Relaxed structures: GaP0.5Sb0.5/AlP on GaAs(001)

Each layer is strained to the substrate's lattice, and an alloy is one quasirandom cell.

A superlattice of the two layers (Al24Ga24P38Sb10), relaxed in r2SCAN:
96
Lattice="7.9917 0 0 0 7.9917 0 0 0 33.3895" pbc="T T T"
Ga 7.982 0.029 0.839
Ga 4.118 4 0.796
Ga 7.887 3.961 0.751
Ga 4.001 0.001 0.88
P 1.974 0.03 2.207
P 6.012 0.014 2.196
P 6.022 3.973 2.201
Sb 1.986 3.988 2.277
Ga 6.086 5.997 3.494
Ga 6.006 1.98 3.583
Ga 1.996 1.841 3.74
Ga 1.867 6.175 3.658
P 4.048 1.914 5.004
P 7.949 1.951 5
P 7.925 6.052 4.996
Sb 4.027 6.024 5.092
Ga 7.976 4.001 6.253
Ga 7.867 0.011 6.416
Ga 3.994 3.784 6.422
Ga 4.161 0.162 6.591
Sb 1.967 0.047 8.001
P 6.067 0.08 7.962
Sb 1.936 3.917 7.974
Sb 6.038 3.96 7.978
Ga 6.004 6.182 9.348
Ga 6.139 1.851 9.53
Ga 2.022 5.968 9.531
Ga 1.813 1.987 9.713
P 7.912 1.923 11.095
Sb 4.034 1.954 11.085
Sb 7.944 6.026 11.061
Sb 4.074 6.058 11.087
Ga 7.828 3.829 12.467
Ga 7.983 0.126 12.646
Ga 4.209 4 12.64
Ga 3.99 0.016 12.812
Sb 1.966 3.966 13.963
P 6.043 0.041 14.06
P 1.939 0.066 14.067
P 6.078 3.945 14.056
Ga 6.151 5.997 15.323
Ga 1.817 6.122 15.404
Ga 6.014 1.984 15.476
Ga 1.992 1.91 15.565
Sb 4.005 6.003 16.79
P 4.02 1.972 16.86
P 7.976 1.982 16.875
P 7.961 6.017 16.863
Al 7.965 0.01 18.221
Al 7.989 3.99 18.186
Al 4.02 0.118 18.322
Al 3.993 3.863 18.285
P 1.973 0.02 19.574
P 6.017 0.022 19.619
P 1.972 3.974 19.568
P 6.015 3.976 19.572
Al 1.967 1.998 20.927
Al 6.019 2.009 20.942
Al 1.996 5.993 20.887
Al 5.993 5.987 20.902
P 3.99 2.003 22.233
P 0.002 5.992 22.232
P 3.991 5.992 22.226
P 0.001 2.002 22.283
Al 3.993 0 23.563
Al 0.001 4.007 23.584
Al 3.992 3.999 23.567
Al 7.99 7.983 23.58
P 2 4.001 24.902
P 5.988 4.001 24.903
P 2 7.99 24.903
P 5.988 7.99 24.903
Al 1.997 2.002 26.229
Al 5.992 2 26.233
Al 1.998 5.993 26.233
Al 5.99 5.995 26.238
P 0.003 2.004 27.562
P 3.991 2.003 27.562
P 0.002 5.992 27.564
P 3.99 5.991 27.561
Al 0.01 0.002 28.887
Al 0 3.998 28.903
Al 3.993 4.001 28.898
Al 3.985 7.99 28.882
P 2 4.001 30.238
P 5.988 4.001 30.231
P 2.002 7.989 30.234
P 5.989 7.99 30.183
Al 5.977 1.973 31.52
Al 5.995 6.023 31.54
Al 2.01 1.999 31.56
Al 1.998 5.995 31.579
P 7.969 1.975 32.83
P 4.015 1.981 32.885
P 4.018 6.015 32.888
P 7.973 6.012 32.882
